Relaxed structures: I4/mcm Ni2B(101) on Fm-3m CaO(100)

4 cells of Ni2B(101) on 6 of CaO(100), with [10-1] along [011]; the film is strained by +4.8% and +3.3% in the plane and −3.2% along its normal. The learned potential PET-MAD placed the film on the substrate, for up to three pairs of terminations. DFT then relaxed up to 6 Å on each side of the interface, with the rest of the substrate held and the rest of the film rigid, and the same atoms of each slab alone.

The interface (28 B, 48 Ca, 56 Ni and 48 O atoms), relaxed in r2SCAN+rVV10:
180
Lattice="6.7783 0 0 0 10.1675 0 0 0 43.2" pbc="T T F"
Ca 1.696 1.692 7.426
Ca 5.085 1.692 7.426
Ca 1.696 5.081 7.426
Ca 5.085 5.081 7.426
Ca 1.696 8.47 7.426
Ca 5.085 8.47 7.426
O -0.001 3.386 7.457
O 3.389 3.386 7.457
O -0.001 6.775 7.457
O 3.389 6.775 7.457
O -0.001 10.165 7.457
O 3.389 10.165 7.457
O 1.694 1.694 9.802
O 5.083 1.694 9.802
Ca 0.001 3.388 9.792
Ca 3.39 3.388 9.792
O 1.694 5.084 9.802
O 5.083 5.084 9.802
Ca 0.001 6.777 9.792
Ca 3.39 6.777 9.792
O 1.694 8.473 9.802
O 5.083 8.473 9.802
Ca 0.001 10.166 9.792
Ca 3.39 10.166 9.792
O 0 0 12.184
O 3.389 0 12.184
Ca 1.695 1.695 12.184
Ca 5.084 1.695 12.184
O 0 3.389 12.184
O 3.389 3.389 12.184
Ca 1.695 5.084 12.184
Ca 5.084 5.084 12.184
O 0 6.778 12.184
O 3.389 6.778 12.184
Ca 1.695 8.473 12.184
Ca 5.084 8.473 12.184
Ca 0 0 14.58
Ca 3.389 0 14.58
O 1.695 1.695 14.58
O 5.084 1.695 14.58
Ca 0 3.389 14.58
Ca 3.389 3.389 14.58
O 1.695 5.084 14.58
O 5.084 5.084 14.58
Ca 0 6.778 14.58
Ca 3.389 6.778 14.58
O 1.695 8.473 14.58
O 5.084 8.473 14.58
O 0 0 16.977
O 3.389 0 16.977
Ca 1.695 1.695 16.977
Ca 5.084 1.695 16.977
O 0 3.389 16.977
O 3.389 3.389 16.977
Ca 1.695 5.084 16.977
Ca 5.084 5.084 16.977
O 0 6.778 16.977
O 3.389 6.778 16.977
Ca 1.695 8.473 16.977
Ca 5.084 8.473 16.977
Ca 0 0 19.373
Ca 3.389 0 19.373
O 1.695 1.695 19.373
O 5.084 1.695 19.373
Ca 0 3.389 19.373
Ca 3.389 3.389 19.373
O 1.695 5.084 19.373
O 5.084 5.084 19.373
Ca 0 6.778 19.373
Ca 3.389 6.778 19.373
O 1.695 8.473 19.373
O 5.084 8.473 19.373
O 6.777 0.009 21.707
Ca 1.705 1.687 21.73
O 3.376 3.396 21.749
Ca 5.094 8.479 21.734
Ca 5.065 1.697 21.763
O 0.017 3.386 21.788
Ca 1.69 5.114 21.773
Ca 5.101 5.069 21.778
O 3.414 6.787 21.761
O 6.767 6.775 21.776
Ca 1.694 8.469 21.762
O 3.39 10.157 21.756
Ca 0.004 0.025 24.025
O 1.693 1.645 24.069
O 5.03 1.667 24.116
Ca 3.321 3.401 24.105
O 1.766 5.247 24.131
Ca 3.451 6.843 24.111
O 1.666 8.502 24.115
O 5.143 8.532 24.085
Ca 0.044 3.333 24.181
O 5.088 4.938 24.152
Ca 6.762 6.811 24.236
Ca 3.384 10.127 24.188
Ni 1.74 1.34 26.086
Ni 5.175 4.239 26.099
Ni 1.808 5.895 26.13
Ni 5.325 8.816 26.107
Ni 4.743 1.649 26.155
Ni 1.516 8.793 26.314
B 6.752 0.2 26.59
B 3.207 2.864 26.645
B 6.734 5.347 26.659
B 3.422 8.005 26.652
Ni 1.271 3.658 26.84
Ni 4.638 6.445 26.775
Ni 0.033 7.127 27.61
Ni 3.401 9.757 27.597
Ni 6.623 1.944 27.656
Ni 3.332 4.576 27.704
B 1.382 0.277 27.807
B 4.692 2.9 27.802
B 4.82 8.035 27.95
B 1.313 5.387 27.999
Ni 2.641 1.939 28.237
Ni 2.616 7.022 28.172
Ni 6.103 9.602 28.235
Ni 6.035 4.459 28.268
Ni 4.741 1.188 29.179
Ni 4.74 6.258 29.223
Ni 1.407 8.808 29.155
Ni 1.358 3.692 29.261
B 2.793 0.263 29.485
B 6.162 2.79 29.507
B 2.76 5.368 29.514
B 6.164 7.9 29.475
Ni 0.774 1.142 29.725
Ni 4.138 8.796 29.728
Ni 4.161 3.687 29.751
Ni 0.742 6.264 29.761
Ni 2.82 1.978 30.748
Ni 6.21 4.52 30.748
Ni 2.82 7.062 30.748
Ni 6.21 9.604 30.748
B 4.207 0.313 31.018
B 0.818 2.855 31.018
B 4.207 5.397 31.018
B 0.818 7.939 31.018
Ni 5.593 1.978 31.288
Ni 2.204 4.519 31.288
Ni 5.593 7.061 31.288
Ni 2.204 9.603 31.288
Ni 0.883 1.17 32.304
Ni 4.272 3.712 32.304
Ni 0.883 6.254 32.304
Ni 4.272 8.796 32.304
B 5.664 0.276 32.571
B 2.275 2.818 32.571
B 5.664 5.36 32.571
B 2.275 7.902 32.571
Ni 3.665 1.153 32.815
Ni 0.276 3.695 32.815
Ni 3.665 6.237 32.815
Ni 0.276 8.779 32.815
Ni 5.711 1.998 33.786
Ni 2.321 4.54 33.786
Ni 5.711 7.082 33.786
Ni 2.321 9.624 33.786
B 0.323 0.308 34.117
B 3.712 2.85 34.117
B 0.323 5.392 34.117
B 3.712 7.934 34.117
Ni 1.722 2.006 34.425
Ni 5.112 4.548 34.425
Ni 1.722 7.09 34.425
Ni 5.112 9.632 34.425
Ni 3.793 1.253 35.399
Ni 0.404 3.795 35.399
Ni 3.793 6.337 35.399
Ni 0.404 8.879 35.399
B 1.75 0.275 35.544
B 5.139 2.817 35.544
B 1.75 5.359 35.544
B 5.139 7.901 35.544
Ni 6.596 1.206 35.799
Ni 3.207 3.748 35.799
Ni 6.596 6.29 35.799
Ni 3.207 8.832 35.799

The strained slab of I4/mcm Ni2B(101) alone (28 B and 56 Ni atoms), relaxed in r2SCAN+rVV10:
84
Lattice="6.7783 0 0 0 10.1675 0 0 0 23.04" pbc="T T F"
Ni 1.843 1.165 6.731
Ni 5.234 3.708 6.731
Ni 1.844 6.25 6.731
Ni 5.233 8.792 6.731
B 6.703 0.264 7.006
B 3.314 2.807 7.005
B 6.704 5.347 7.006
B 3.313 7.891 7.006
Ni 4.641 1.23 7.149
Ni 4.64 6.314 7.149
Ni 1.254 3.77 7.15
Ni 1.253 8.854 7.15
Ni 6.707 1.992 8.125
Ni 3.319 4.535 8.125
Ni 6.707 7.076 8.124
Ni 3.319 9.618 8.125
B 1.331 0.294 8.425
B 4.721 2.837 8.425
B 1.332 5.378 8.425
B 4.721 7.92 8.425
Ni 2.701 1.986 8.735
Ni 6.09 4.527 8.735
Ni 2.701 7.069 8.735
Ni 6.091 9.611 8.735
Ni 4.755 1.151 9.713
Ni 1.366 3.693 9.713
Ni 4.755 6.235 9.713
Ni 1.366 8.777 9.713
B 2.764 0.268 9.977
B 6.152 2.809 9.977
B 2.764 5.351 9.977
B 6.152 7.893 9.977
Ni 0.765 1.157 10.233
Ni 4.155 3.699 10.233
Ni 0.765 6.241 10.233
Ni 4.155 8.783 10.233
Ni 2.831 1.968 11.249
Ni 6.22 4.51 11.249
Ni 2.831 7.052 11.249
Ni 6.22 9.594 11.249
B 4.218 0.303 11.519
B 0.828 2.845 11.519
B 4.218 5.387 11.519
B 0.828 7.929 11.519
Ni 5.603 1.968 11.789
Ni 2.214 4.51 11.789
Ni 5.603 7.051 11.789
Ni 2.214 9.593 11.789
Ni 0.893 1.16 12.805
Ni 4.282 3.702 12.805
Ni 0.893 6.244 12.805
Ni 4.282 8.786 12.805
B 5.675 0.266 13.072
B 2.285 2.808 13.072
B 5.675 5.35 13.072
B 2.285 7.892 13.072
Ni 3.675 1.143 13.316
Ni 0.286 3.685 13.316
Ni 3.675 6.227 13.316
Ni 0.286 8.769 13.316
Ni 5.721 1.988 14.287
Ni 2.332 4.53 14.287
Ni 5.721 7.072 14.287
Ni 2.332 9.614 14.287
B 0.333 0.298 14.618
B 3.723 2.84 14.618
B 0.333 5.382 14.618
B 3.723 7.924 14.618
Ni 1.733 1.996 14.926
Ni 5.122 4.538 14.926
Ni 1.733 7.08 14.926
Ni 5.122 9.622 14.926
Ni 3.803 1.243 15.9
Ni 0.414 3.785 15.9
Ni 3.803 6.327 15.9
Ni 0.414 8.869 15.9
B 1.76 0.265 16.045
B 5.149 2.807 16.045
B 1.76 5.349 16.045
B 5.149 7.891 16.045
Ni 6.607 1.196 16.3
Ni 3.217 3.738 16.3
Ni 6.607 6.28 16.3
Ni 3.217 8.822 16.3
